Relaxed structures from a DFT study of an adlayer of SiH3 on Ni/Si-terminated NiSi(010) (axes b < a < c)

They can include metastable forms and reference structures, such as a clean host or a free molecule. Learned potentials proposed many of the starting structures, and made any amorphous part.

A slab (H12Ni40Si44), relaxed in rev-vdW-DF2 with the first 32 atoms held:
96
Lattice="11.2008 0 0 -5.6004 10.3126 0 0 0 22.5" pbc="T T F"
Ni 1.742 0.04 6
Ni 7.342 0.04 6
Si -0.473 0.931 6
Si 5.128 0.931 6
Ni 1.058 2.618 6
Ni 6.659 2.618 6
Si 3.273 3.509 6
Si 8.873 3.509 6
Ni 1.742 5.196 6
Ni 7.343 5.196 6
Si -0.473 6.087 6
Si 5.128 6.087 6
Ni 1.058 7.774 6
Ni 6.659 7.774 6
Si -2.328 8.666 6
Si 3.273 8.666 6
Si 2.328 1.647 7.682
Si 7.928 1.647 7.682
Ni -1.058 2.538 7.682
Ni 4.542 2.538 7.682
Si 0.473 4.225 7.682
Si 6.073 4.225 7.682
Ni -1.742 5.117 7.682
Ni 3.858 5.117 7.682
Si -3.273 6.803 7.682
Si 2.328 6.803 7.682
Ni -1.058 7.695 7.682
Ni 4.542 7.695 7.682
Si 0.473 9.382 7.682
Si 6.073 9.382 7.682
Ni -1.742 10.273 7.682
Ni 3.858 10.273 7.682
Ni 7.353 0.047 9.345
Si 5.174 0.942 9.308
Si -0.451 0.953 9.336
Si 3.254 3.488 9.332
Si -0.445 6.092 9.33
Si 5.162 6.105 9.309
Si -2.329 8.662 9.34
Si 3.278 8.661 9.347
Ni 1.737 0.045 9.364
Ni 1.056 2.645 9.405
Ni 6.678 2.645 9.402
Si 8.883 3.496 9.355
Ni 1.736 5.2 9.354
Ni 7.351 5.196 9.358
Ni 1.067 7.8 9.393
Ni 6.662 7.809 9.369
Ni 3.852 5.107 10.929
Si 2.351 1.572 11.018
Si 7.944 1.581 11.034
Ni 4.562 2.517 10.996
Ni -1.714 5.11 11.01
Si -3.241 6.766 10.961
Si 2.353 6.76 11.009
Ni -1.035 7.678 11.022
Ni 4.582 7.689 11.022
Ni -1.705 10.271 10.959
Ni 3.892 10.271 10.984
Ni -1.075 2.546 11.076
Si 0.465 4.295 11.122
Si 6.029 4.295 11.072
Si 0.481 9.463 11.1
Si -5.11 9.428 11.151
Ni 1.082 2.634 12.482
Ni 6.658 2.674 12.499
Si 3.174 3.437 12.503
Ni 1.089 7.836 12.494
Si -2.408 8.636 12.502
Si 3.186 8.613 12.534
Si 8.734 3.492 12.61
Ni 6.716 7.737 12.567
Si -0.436 0.952 12.727
Si 5.158 0.971 12.711
Ni 7.326 5.291 12.731
Si -0.36 6.14 12.723
Si 5.079 6.111 12.678
Ni 1.819 0.097 12.792
Ni 7.403 0.107 12.774
Ni 1.84 5.264 12.76
H 7.482 6.605 13.654
H -1.509 3.763 13.972
Si -2.058 5.358 14.119
H 2.005 0.325 14.384
H 7.6 0.297 14.378
H 1.998 5.433 14.364
Si 9.21 0.539 14.497
Si 3.618 0.586 14.494
Si 3.602 5.709 14.494
H 4.045 4.499 15.262
H 4.024 9.643 15.281
H -1.551 9.69 15.273
H 3.561 1.743 15.45
H 3.549 6.867 15.448
H 9.165 1.697 15.457
H -2.114 5.291 15.618

A slab (H12Ni40Si44), relaxed in rev-vdW-DF2 with the first 32 atoms held:
96
Lattice="11.2008 0 0 -5.6004 10.3126 0 0 0 22.5" pbc="T T F"
Ni 1.742 0.04 6
Ni 7.342 0.04 6
Si -0.473 0.931 6
Si 5.128 0.931 6
Ni 1.058 2.618 6
Ni 6.659 2.618 6
Si 3.273 3.509 6
Si 8.873 3.509 6
Ni 1.742 5.196 6
Ni 7.343 5.196 6
Si -0.473 6.087 6
Si 5.128 6.087 6
Ni 1.058 7.774 6
Ni 6.659 7.774 6
Si -2.328 8.666 6
Si 3.273 8.666 6
Si 2.328 1.647 7.682
Si 7.928 1.647 7.682
Ni -1.058 2.538 7.682
Ni 4.542 2.538 7.682
Si 0.473 4.225 7.682
Si 6.073 4.225 7.682
Ni -1.742 5.117 7.682
Ni 3.858 5.117 7.682
Si -3.273 6.803 7.682
Si 2.328 6.803 7.682
Ni -1.058 7.695 7.682
Ni 4.542 7.695 7.682
Si 0.473 9.382 7.682
Si 6.073 9.382 7.682
Ni -1.742 10.273 7.682
Ni 3.858 10.273 7.682
Si -0.468 0.939 9.327
Si 5.152 0.909 9.347
Ni 1.05 2.638 9.337
Si 3.231 3.531 9.312
Si 8.848 3.534 9.32
Si -0.45 6.076 9.34
Si 5.117 6.108 9.345
Ni 1.058 7.781 9.342
Ni 6.661 7.78 9.344
Si -2.332 8.676 9.331
Ni 1.737 0.046 9.409
Ni 7.352 0.043 9.376
Ni 6.666 2.638 9.384
Ni 1.736 5.22 9.356
Ni 7.328 5.231 9.401
Si 3.256 8.64 9.361
Ni 4.527 2.541 10.911
Si 7.986 1.694 11.046
Ni -1.051 2.573 10.969
Si 5.987 4.275 11.029
Ni -1.712 5.111 11.017
Ni 3.826 5.124 10.996
Ni -1.034 7.682 10.965
Si 6.034 9.256 11.004
Si 0.457 9.367 11.04
Ni 3.845 10.258 11.001
Si 2.307 1.678 11.057
Si 0.546 4.186 11.081
Si 2.251 6.797 11.111
Si -3.215 6.864 11.073
Ni 4.48 7.65 11.092
Ni -1.727 10.285 11.058
Si -0.336 0.897 12.434
Ni 7.315 0.132 12.529
Ni 6.674 2.719 12.51
Ni 7.3 5.27 12.507
Ni -3.873 10.306 12.515
Si 3.25 3.382 12.62
Si -0.352 5.99 12.57
Si 3.129 8.689 12.631
Si 5.181 1.018 12.654
Si 8.843 3.592 12.728
Ni 1.817 5.194 12.736
Si 5.153 6.11 12.742
Si -2.231 8.707 12.714
Ni 1.02 2.637 12.785
Ni 0.954 7.841 12.757
Ni 6.753 7.809 12.758
H 2.11 5.576 14.339
H 0.811 2.83 14.381
H 6.397 7.774 14.374
H 0.774 8.093 14.372
Si -4.726 9.403 14.435
Si -0.798 3.125 14.483
Si 3.68 5.745 14.567
Si -0.811 8.304 14.565
H 5.089 9.725 14.917
H 9.948 1.889 15.202
H -1.227 7.061 15.293
H 4.032 4.521 15.356
H -0.708 4.224 15.502
H 3.659 6.919 15.509
H -0.759 9.439 15.544
H -3.785 9.643 15.576

A slab (H12Ni40Si44), relaxed in rev-vdW-DF2 with the first 32 atoms held:
96
Lattice="11.2008 0 0 -5.6004 10.3126 0 0 0 22.5" pbc="T T F"
Ni 1.742 0.04 6
Ni 7.342 0.04 6
Si -0.473 0.931 6
Si 5.128 0.931 6
Ni 1.058 2.618 6
Ni 6.659 2.618 6
Si 3.273 3.509 6
Si 8.873 3.509 6
Ni 1.742 5.196 6
Ni 7.343 5.196 6
Si -0.473 6.087 6
Si 5.128 6.087 6
Ni 1.058 7.774 6
Ni 6.659 7.774 6
Si -2.328 8.666 6
Si 3.273 8.666 6
Si 2.328 1.647 7.682
Si 7.928 1.647 7.682
Ni -1.058 2.538 7.682
Ni 4.542 2.538 7.682
Si 0.473 4.225 7.682
Si 6.073 4.225 7.682
Ni -1.742 5.117 7.682
Ni 3.858 5.117 7.682
Si -3.273 6.803 7.682
Si 2.328 6.803 7.682
Ni -1.058 7.695 7.682
Ni 4.542 7.695 7.682
Si 0.473 9.382 7.682
Si 6.073 9.382 7.682
Ni -1.742 10.273 7.682
Ni 3.858 10.273 7.682
Si -0.458 0.932 9.328
Si 5.139 0.925 9.348
Si 3.246 3.518 9.329
Si 8.849 3.506 9.338
Si -0.465 6.06 9.336
Ni 1.048 7.774 9.314
Si -2.36 8.678 9.309
Si 3.242 8.667 9.333
Ni 1.748 0.069 9.358
Ni 7.338 0.065 9.388
Ni 1.057 2.621 9.37
Ni 6.658 2.634 9.368
Ni 1.731 5.206 9.392
Ni 7.333 5.212 9.397
Si 5.135 6.097 9.354
Ni 6.66 7.801 9.362
Ni -1.071 7.67 10.93
Ni -1.096 2.506 11.019
Ni 4.518 2.531 10.982
Si 0.448 4.144 11.031
Si 6.034 4.196 11.04
Ni -1.767 5.101 11.02
Ni 3.85 5.121 11.017
Ni 4.531 7.714 11.005
Si 0.478 9.289 11.016
Si 6.087 9.377 11.03
Ni -1.753 10.262 11.015
Ni 3.846 10.278 10.965
Si 2.318 1.678 11.13
Si 7.924 1.714 11.123
Si -3.268 6.872 11.097
Si 2.314 6.866 11.072
Ni 7.345 0.044 12.499
Si 5.265 0.864 12.494
Ni 1.734 5.224 12.49
Ni 7.296 5.266 12.526
Si -0.363 6.02 12.508
Si -0.43 0.798 12.627
Si 5.173 6.095 12.605
Ni 1.809 0.064 12.668
Si 3.238 3.542 12.71
Si 8.827 3.577 12.734
Si -2.271 8.677 12.688
Si 3.242 8.673 12.686
Ni 0.985 2.648 12.755
Ni 6.589 2.7 12.771
Ni 1.004 7.811 12.763
Ni 6.651 7.849 12.757
Si 5.973 9.594 14.293
H -3.725 10.304 14.347
H 0.802 2.835 14.354
H 6.377 2.885 14.371
H 0.783 8.031 14.372
H 6.305 7.986 14.367
Si 4.765 3.109 14.488
Si -0.789 3.191 14.483
Si -0.807 8.278 14.514
H 4.345 1.852 15.194
H 9.949 2.017 15.297
H -1.236 7.06 15.276
H -0.663 4.359 15.42
H 4.794 4.215 15.503
H -0.774 9.439 15.466
H 5.639 9.808 15.736

A slab (H15Ni40Si45), relaxed in rev-vdW-DF2 with the first 32 atoms held:
100
Lattice="11.2008 0 0 -5.6004 10.3126 0 0 0 22.5" pbc="T T F"
Ni 1.742 0.04 6
Ni 7.342 0.04 6
Si -0.473 0.931 6
Si 5.128 0.931 6
Ni 1.058 2.618 6
Ni 6.659 2.618 6
Si 3.273 3.509 6
Si 8.873 3.509 6
Ni 1.742 5.196 6
Ni 7.343 5.196 6
Si -0.473 6.087 6
Si 5.128 6.087 6
Ni 1.058 7.774 6
Ni 6.659 7.774 6
Si -2.328 8.666 6
Si 3.273 8.666 6
Si 2.328 1.647 7.682
Si 7.928 1.647 7.682
Ni -1.058 2.538 7.682
Ni 4.542 2.538 7.682
Si 0.473 4.225 7.682
Si 6.073 4.225 7.682
Ni -1.742 5.117 7.682
Ni 3.858 5.117 7.682
Si -3.273 6.803 7.682
Si 2.328 6.803 7.682
Ni -1.058 7.695 7.682
Ni 4.542 7.695 7.682
Si 0.473 9.382 7.682
Si 6.073 9.382 7.682
Ni -1.742 10.273 7.682
Ni 3.858 10.273 7.682
Si -0.448 0.944 9.317
Si 5.134 0.915 9.345
Si 3.259 3.524 9.331
Si 8.836 3.534 9.308
Si -0.457 6.069 9.339
Si 5.111 6.087 9.349
Ni 1.045 7.769 9.321
Ni 6.652 7.774 9.347
Si -2.347 8.673 9.329
Si 3.237 8.655 9.34
Ni 1.748 0.062 9.422
Ni 7.334 0.061 9.409
Ni 1.08 2.646 9.376
Ni 6.654 2.629 9.371
Ni 1.746 5.21 9.357
Ni 7.326 5.229 9.392
Ni -1.032 2.591 10.936
Ni 4.528 2.522 10.98
Si 5.999 4.236 10.99
Ni -1.755 5.119 11.008
Ni -1.067 7.67 10.963
Ni 4.481 7.656 11.029
Si 0.468 9.301 11.021
Si 6.025 9.262 10.99
Ni 3.838 10.277 10.975
Si 2.342 1.7 11.122
Si 7.981 1.753 11.081
Si 0.529 4.241 11.084
Ni 3.841 5.108 11.051
Si -3.263 6.843 11.104
Si 2.256 6.791 11.083
Ni -1.723 10.274 11.062
Si -0.33 0.903 12.393
Ni 7.363 0.099 12.474
Ni -3.886 10.296 12.503
Si 5.288 0.913 12.582
Ni 7.213 5.217 12.581
Si -0.422 6.012 12.603
Si 3.17 8.668 12.608
Ni 6.663 2.743 12.73
Si 3.166 3.505 12.678
Si 8.891 3.6 12.678
Ni 0.981 7.818 12.736
Si -2.258 8.693 12.713
Ni 0.973 2.676 12.775
Ni 1.77 5.278 12.776
Si 5.056 6.198 12.76
Ni 6.72 7.8 12.772
H 6.464 4.079 13.633
H 4.301 1.144 13.921
Si 4.84 2.734 14.119
H 0.796 2.816 14.377
H 1.977 5.563 14.373
H 6.361 7.808 14.385
H 0.765 8.084 14.355
Si -4.689 9.429 14.45
Si -0.818 3.12 14.474
Si 3.517 6.01 14.573
Si -0.807 8.318 14.557
H 5.152 9.793 14.972
H 9.909 1.879 15.173
H -1.219 7.109 15.341
H 3.335 7.251 15.399
H -0.742 4.212 15.502
H 3.95 4.946 15.542
H -0.739 9.484 15.506
H 4.875 2.598 15.614
H -3.72 9.603 15.581

A slab (H15Ni40Si45), relaxed in rev-vdW-DF2 with the first 32 atoms held:
100
Lattice="11.2008 0 0 -5.6004 10.3126 0 0 0 22.5" pbc="T T F"
Ni 1.742 0.04 6
Ni 7.342 0.04 6
Si -0.473 0.931 6
Si 5.128 0.931 6
Ni 1.058 2.618 6
Ni 6.659 2.618 6
Si 3.273 3.509 6
Si 8.873 3.509 6
Ni 1.742 5.196 6
Ni 7.343 5.196 6
Si -0.473 6.087 6
Si 5.128 6.087 6
Ni 1.058 7.774 6
Ni 6.659 7.774 6
Si -2.328 8.666 6
Si 3.273 8.666 6
Si 2.328 1.647 7.682
Si 7.928 1.647 7.682
Ni -1.058 2.538 7.682
Ni 4.542 2.538 7.682
Si 0.473 4.225 7.682
Si 6.073 4.225 7.682
Ni -1.742 5.117 7.682
Ni 3.858 5.117 7.682
Si -3.273 6.803 7.682
Si 2.328 6.803 7.682
Ni -1.058 7.695 7.682
Ni 4.542 7.695 7.682
Si 0.473 9.382 7.682
Si 6.073 9.382 7.682
Ni -1.742 10.273 7.682
Ni 3.858 10.273 7.682
Si 5.154 0.921 9.326
Ni 1.038 2.62 9.338
Ni 6.651 2.626 9.322
Si 3.255 3.519 9.324
Si 8.858 3.508 9.343
Si -0.467 6.101 9.336
Si 5.139 6.08 9.345
Si -2.373 8.667 9.309
Si 3.264 8.691 9.332
Ni 1.716 0.057 9.399
Ni 7.349 0.056 9.365
Si -0.495 0.926 9.363
Ni 1.734 5.22 9.423
Ni 7.343 5.213 9.411
Ni 1.073 7.803 9.385
Ni 6.656 7.785 9.363
Ni -1.745 10.257 10.949
Si 2.371 1.713 11.036
Ni 4.547 2.507 10.967
Si 0.43 4.111 10.998
Si 6.075 4.133 11.037
Ni -1.751 5.115 11.025
Ni 3.847 5.12 11.023
Ni -1.065 7.731 10.973
Ni 4.532 7.695 10.973
Si 6.033 9.361 11.048
Si 7.854 1.664 11.073
Ni -1.121 2.505 11.064
Si -3.26 6.884 11.111
Si 2.347 6.89 11.131
Si 0.496 9.397 11.075
Ni 3.838 10.287 11.076
Si -0.296 6.089 12.405
Ni 1.749 0.116 12.489
Ni 1.734 5.162 12.507
Ni 7.35 5.211 12.497
Si 5.275 6.048 12.502
Si 5.083 0.813 12.625
Si -0.366 0.967 12.65
Ni 1.166 2.668 12.738
Si 8.793 3.503 12.694
Si 3.361 3.554 12.701
Ni 6.627 7.869 12.737
Si -2.338 8.743 12.713
Si 3.238 8.717 12.706
Ni 7.31 0.13 12.771
Ni 6.523 2.604 12.805
Ni 1.008 7.866 12.78
H 9.979 1.022 14.048
Si 8.326 1.719 14.176
H 7.865 0.099 14.277
H 6.282 8.185 14.338
H 0.79 2.643 14.359
H 6.282 2.953 14.388
H 0.789 7.994 14.391
Si 0.951 4.255 14.452
Si -0.817 8.274 14.491
Si 4.695 8.262 14.519
Si 4.709 3.238 14.598
H -0.394 4.63 15.004
H -1.277 6.999 15.139
H 4.34 6.962 15.175
H 4.303 2.051 15.417
H 4.84 4.426 15.507
H 8.217 1.999 15.646
H 1.94 4.404 15.57
H -0.77 9.33 15.557
H 4.635 9.327 15.582

A slab (H15Ni40Si45), relaxed in rev-vdW-DF2 with the first 32 atoms held:
100
Lattice="11.2008 0 0 -5.6004 10.3126 0 0 0 22.5" pbc="T T F"
Ni 1.742 0.04 6
Ni 7.342 0.04 6
Si -0.473 0.931 6
Si 5.128 0.931 6
Ni 1.058 2.618 6
Ni 6.659 2.618 6
Si 3.273 3.509 6
Si 8.873 3.509 6
Ni 1.742 5.196 6
Ni 7.343 5.196 6
Si -0.473 6.087 6
Si 5.128 6.087 6
Ni 1.058 7.774 6
Ni 6.659 7.774 6
Si -2.328 8.666 6
Si 3.273 8.666 6
Si 2.328 1.647 7.682
Si 7.928 1.647 7.682
Ni -1.058 2.538 7.682
Ni 4.542 2.538 7.682
Si 0.473 4.225 7.682
Si 6.073 4.225 7.682
Ni -1.742 5.117 7.682
Ni 3.858 5.117 7.682
Si -3.273 6.803 7.682
Si 2.328 6.803 7.682
Ni -1.058 7.695 7.682
Ni 4.542 7.695 7.682
Si 0.473 9.382 7.682
Si 6.073 9.382 7.682
Ni -1.742 10.273 7.682
Ni 3.858 10.273 7.682
Si 5.163 0.924 9.322
Si -0.452 0.957 9.332
Si 3.264 3.524 9.328
Si 8.86 3.501 9.342
Si -0.466 6.091 9.331
Si 5.148 6.072 9.331
Ni 1.048 7.778 9.341
Si 3.239 8.658 9.328
Ni 7.339 0.049 9.361
Ni 1.751 0.051 9.392
Ni 6.669 2.64 9.375
Ni 1.069 2.652 9.412
Ni 1.732 5.213 9.37
Ni 7.343 5.204 9.372
Ni 6.659 7.789 9.38
Si -2.326 8.656 9.351
Si 2.429 1.635 11.021
Ni -1.089 2.537 11.04
Ni 4.588 2.542 10.967
Ni -1.739 5.114 10.995
Ni 3.854 5.107 11.025
Si -3.231 6.814 11.024
Ni 4.532 7.663 10.955
Si 6 9.391 11.035
Ni -1.678 10.244 11.01
Ni 3.846 10.277 10.964
Si 7.91 1.628 11.068
Si 0.46 4.268 11.097
Si 6.045 4.301 11.084
Si 2.277 6.766 11.067
Ni -1.063 7.658 11.054
Si 0.532 9.295 11.07
Ni 1.711 0.084 12.494
Si 5.292 0.879 12.514
Ni 1.076 2.623 12.462
Ni 6.724 7.852 12.546
Si 3.221 8.58 12.532
Si 3.173 3.462 12.622
Si 8.743 3.505 12.568
Ni 7.416 0.045 12.714
Si -0.437 0.942 12.701
Ni 6.616 2.703 12.696
Ni 7.313 5.316 12.732
Si -0.36 6.047 12.672
Si 5.084 6.225 12.707
Si -2.301 8.783 12.745
Ni 1.813 5.249 12.794
Ni 1.042 7.809 12.783
H 4.381 1.073 13.893
H -1.619 3.604 13.937
H -3.426 6.323 13.915
H 6.309 3.365 14.119
Si -2.031 5.35 14.133
Si 4.756 2.697 14.157
H 7.633 0.319 14.318
H 1.953 5.304 14.386
H 0.866 8.002 14.38
Si 9.231 0.523 14.484
Si 3.492 5.935 14.475
Si -0.676 8.527 14.509
H 4.019 9.611 15.258
H 4.047 4.88 15.404
H 3.25 7.118 15.368
H -0.436 9.741 15.364
H 9.161 1.665 15.464
H -1.157 7.481 15.482
H 4.684 2.469 15.64
H -2.025 5.082 15.609

A slab (H15Ni40Si45), relaxed in rev-vdW-DF2 with the first 32 atoms held:
100
Lattice="11.2008 0 0 -5.6004 10.3126 0 0 0 22.5" pbc="T T F"
Ni 1.742 0.04 6
Ni 7.342 0.04 6
Si -0.473 0.931 6
Si 5.128 0.931 6
Ni 1.058 2.618 6
Ni 6.659 2.618 6
Si 3.273 3.509 6
Si 8.873 3.509 6
Ni 1.742 5.196 6
Ni 7.343 5.196 6
Si -0.473 6.087 6
Si 5.128 6.087 6
Ni 1.058 7.774 6
Ni 6.659 7.774 6
Si -2.328 8.666 6
Si 3.273 8.666 6
Si 2.328 1.647 7.682
Si 7.928 1.647 7.682
Ni -1.058 2.538 7.682
Ni 4.542 2.538 7.682
Si 0.473 4.225 7.682
Si 6.073 4.225 7.682
Ni -1.742 5.117 7.682
Ni 3.858 5.117 7.682
Si -3.273 6.803 7.682
Si 2.328 6.803 7.682
Ni -1.058 7.695 7.682
Ni 4.542 7.695 7.682
Si 0.473 9.382 7.682
Si 6.073 9.382 7.682
Ni -1.742 10.273 7.682
Ni 3.858 10.273 7.682
Si -0.452 0.944 9.327
Si 5.138 0.922 9.344
Si 3.257 3.53 9.332
Si 8.846 3.496 9.336
Si -0.452 6.062 9.335
Ni 1.048 7.774 9.322
Si -2.35 8.678 9.319
Si 3.254 8.658 9.338
Ni 1.751 0.072 9.352
Ni 7.345 0.057 9.403
Ni 1.066 2.643 9.392
Ni 6.656 2.63 9.36
Ni 1.743 5.207 9.366
Ni 7.321 5.208 9.406
Si 5.115 6.092 9.364
Ni 6.646 7.793 9.365
Ni -1.058 7.666 10.947
Ni -1.08 2.518 11.031
Ni 4.52 2.529 10.97
Si 6.027 4.194 11.049
Ni -1.762 5.088 10.975
Si 0.479 9.287 11.028
Si 6.077 9.374 11.012
Ni -1.749 10.266 11.021
Ni 3.858 10.279 10.965
Si 2.32 1.683 11.126
Si 7.935 1.722 11.107
Si 0.478 4.203 11.08
Ni 3.835 5.12 11.066
Si 2.292 6.826 11.059
Si -3.25 6.867 11.064
Ni 4.507 7.7 11.052
Ni 7.355 0.047 12.482
Si 5.28 0.879 12.491
Ni 7.325 5.267 12.508
Ni 1.8 0.061 12.638
Si -0.418 0.808 12.619
Si -0.484 6.002 12.569
Si 5.221 6.133 12.622
Ni 6.618 2.706 12.747
Si 3.209 3.535 12.69
Si 8.854 3.585 12.738
Ni 6.688 7.867 12.72
Si -2.288 8.668 12.676
Si 3.273 8.72 12.716
Ni 0.982 2.651 12.757
Ni 1.706 5.272 12.752
Ni 0.977 7.76 12.773
H 4.335 6.231 14.034
Si 2.721 6.872 14.15
H 1.906 0.002 14.321
H 6.288 3.005 14.339
H 2.282 5.245 14.25
H 6.216 7.98 14.295
H 0.606 8.224 14.335
Si -5.204 9.611 14.276
H 0.806 2.794 14.369
Si 4.691 3.097 14.492
Si -0.776 3.187 14.501
Si -0.964 8.325 14.586
H 4.326 1.809 15.167
H 9.933 2.004 15.286
H -1.276 7.067 15.339
H 4.644 4.175 15.543
H -0.636 4.329 15.467
H 2.59 7.155 15.619
H -0.966 9.47 15.56
H 5.689 9.801 15.729

A slab (H18Ni40Si46), relaxed in rev-vdW-DF2 with the first 32 atoms held:
104
Lattice="11.2008 0 0 -5.6004 10.3126 0 0 0 22.5" pbc="T T F"
Ni 1.742 0.04 6
Ni 7.342 0.04 6
Si -0.473 0.931 6
Si 5.128 0.931 6
Ni 1.058 2.618 6
Ni 6.659 2.618 6
Si 3.273 3.509 6
Si 8.873 3.509 6
Ni 1.742 5.196 6
Ni 7.343 5.196 6
Si -0.473 6.087 6
Si 5.128 6.087 6
Ni 1.058 7.774 6
Ni 6.659 7.774 6
Si -2.328 8.666 6
Si 3.273 8.666 6
Si 2.328 1.647 7.682
Si 7.928 1.647 7.682
Ni -1.058 2.538 7.682
Ni 4.542 2.538 7.682
Si 0.473 4.225 7.682
Si 6.073 4.225 7.682
Ni -1.742 5.117 7.682
Ni 3.858 5.117 7.682
Si -3.273 6.803 7.682
Si 2.328 6.803 7.682
Ni -1.058 7.695 7.682
Ni 4.542 7.695 7.682
Si 0.473 9.382 7.682
Si 6.073 9.382 7.682
Ni -1.742 10.273 7.682
Ni 3.858 10.273 7.682
Si -0.449 0.944 9.321
Si 5.145 0.92 9.328
Ni 6.653 2.633 9.344
Si 3.259 3.517 9.323
Si 8.854 3.52 9.327
Ni 1.749 5.201 9.341
Si -0.444 6.077 9.331
Si 3.252 8.648 9.333
Si -2.359 8.664 9.326
Ni 7.335 0.05 9.382
Ni 1.731 0.057 9.442
Ni 1.071 2.639 9.376
Ni 7.337 5.23 9.4
Si 5.123 6.095 9.355
Ni 1.066 7.779 9.358
Ni 6.65 7.789 9.379
Ni 3.836 10.274 10.947
Si 7.972 1.739 11.018
Ni -1.042 2.543 11.012
Ni 4.542 2.531 10.967
Si 6.037 4.212 11.009
Ni -1.748 5.119 10.973
Ni 3.871 5.09 11.043
Ni -1.051 7.681 10.958
Si 0.468 9.351 11.049
Ni -1.745 10.273 11.018
Si 2.328 1.701 11.114
Si 0.526 4.203 11.075
Si 2.268 6.723 11.074
Si -3.259 6.842 11.127
Ni 4.489 7.668 11.054
Si 5.994 9.326 11.062
Si 5.224 0.937 12.523
Si 3.095 8.649 12.54
Ni 1.736 0.022 12.551
Ni 7.357 0.167 12.629
Si -0.375 0.922 12.599
Ni 7.243 5.181 12.597
Si -0.418 5.991 12.572
Si 3.203 3.49 12.672
Si 9.001 3.669 12.723
Ni 0.988 7.782 12.707
Si -2.257 8.714 12.698
Ni 1.02 2.683 12.802
Ni 6.755 2.679 12.804
Ni 1.77 5.228 12.765
Si 5.097 6.179 12.752
Ni 6.722 7.816 12.771
H 7.598 1.35 13.712
H 6.485 4.024 13.679
H 4.372 1.112 13.921
H 4.027 8.904 13.898
Si 9.135 0.202 14.066
Si 4.876 2.751 14.126
H 0.815 8.032 14.309
H 0.896 2.774 14.397
H 1.977 5.51 14.362
H 6.269 7.924 14.375
Si -0.635 3.391 14.519
Si 3.518 5.965 14.545
Si -0.762 8.321 14.509
Si -4.259 9.39 14.579
H -1.186 7.131 15.317
H -1.178 2.333 15.446
H -0.38 4.573 15.407
H 3.31 7.206 15.37
H -0.613 9.489 15.444
H -5.34 10.02 15.413
H 3.961 4.922 15.533
H 8.984 0.061 15.552
H 4.877 2.562 15.618
H -3.167 9.082 15.563

A slab (H18Ni40Si46), relaxed in rev-vdW-DF2 with the first 32 atoms held:
104
Lattice="11.2008 0 0 -5.6004 10.3126 0 0 0 22.5" pbc="T T F"
Ni 1.742 0.04 6
Ni 7.342 0.04 6
Si -0.473 0.931 6
Si 5.128 0.931 6
Ni 1.058 2.618 6
Ni 6.659 2.618 6
Si 3.273 3.509 6
Si 8.873 3.509 6
Ni 1.742 5.196 6
Ni 7.343 5.196 6
Si -0.473 6.087 6
Si 5.128 6.087 6
Ni 1.058 7.774 6
Ni 6.659 7.774 6
Si -2.328 8.666 6
Si 3.273 8.666 6
Si 2.328 1.647 7.682
Si 7.928 1.647 7.682
Ni -1.058 2.538 7.682
Ni 4.542 2.538 7.682
Si 0.473 4.225 7.682
Si 6.073 4.225 7.682
Ni -1.742 5.117 7.682
Ni 3.858 5.117 7.682
Si -3.273 6.803 7.682
Si 2.328 6.803 7.682
Ni -1.058 7.695 7.682
Ni 4.542 7.695 7.682
Si 0.473 9.382 7.682
Si 6.073 9.382 7.682
Ni -1.742 10.273 7.682
Ni 3.858 10.273 7.682
Si 5.159 0.922 9.326
Si -0.44 0.952 9.318
Si 3.249 3.52 9.322
Si 8.877 3.499 9.344
Si -0.462 6.093 9.335
Si 5.156 6.08 9.316
Ni 1.043 7.777 9.341
Si 3.229 8.644 9.313
Ni 7.33 0.041 9.355
Ni 1.75 0.058 9.432
Ni 6.674 2.639 9.374
Ni 1.067 2.653 9.381
Ni 1.724 5.206 9.396
Ni 7.36 5.208 9.353
Ni 6.663 7.795 9.375
Si -2.321 8.667 9.361
Ni 4.575 2.548 10.949
Ni 4.531 7.661 10.944
Ni 3.833 10.259 10.913
Si 7.935 1.632 11.042
Si 6.047 4.313 11.029
Ni -1.722 5.112 10.987
Ni 3.856 5.121 11.012
Si -3.236 6.798 11.015
Ni -1.69 10.269 11.031
Si 2.388 1.671 11.063
Ni -1.029 2.527 11.053
Si 2.268 6.774 11.071
Ni -1.081 7.673 11.076
Si 0.511 9.311 11.072
Si 6.007 9.356 11.065
Si 0.508 4.21 11.17
Si 5.308 0.921 12.532
Si 8.795 3.517 12.545
Si 3.217 8.585 12.526
Ni 1.707 0.067 12.574
Si 10.707 0.894 12.629
Ni 6.667 2.74 12.645
Si 3.236 3.511 12.622
Ni 6.778 7.78 12.623
Ni 7.419 0.062 12.683
Ni 1.132 2.576 12.74
Si -0.371 6.063 12.67
Si 5.034 6.243 12.708
Ni 1.813 5.252 12.799
Ni 7.274 5.273 12.79
Ni 1.04 7.82 12.768
Si -2.278 8.835 12.814
H 7.56 6.603 13.683
H 6.383 3.872 13.758
H 4.41 1.155 13.895
H -1.565 3.691 13.948
Si 4.902 2.776 14.095
Si -2.057 5.351 14.124
H 7.655 0.349 14.279
H 0.907 2.644 14.413
H 1.952 5.388 14.395
H 0.875 8.058 14.366
Si 9.248 0.513 14.474
Si 3.482 5.984 14.518
Si 1.589 1.156 14.574
Si -0.651 8.572 14.555
H 3.983 9.594 15.258
H 2.784 1.476 15.427
H 9.197 1.677 15.428
H 3.234 7.183 15.384
H -0.392 9.784 15.405
H 0.583 0.585 15.533
H 4.021 4.936 15.458
H -1.118 7.52 15.524
H 5.007 2.614 15.582
H -2.083 5.18 15.619
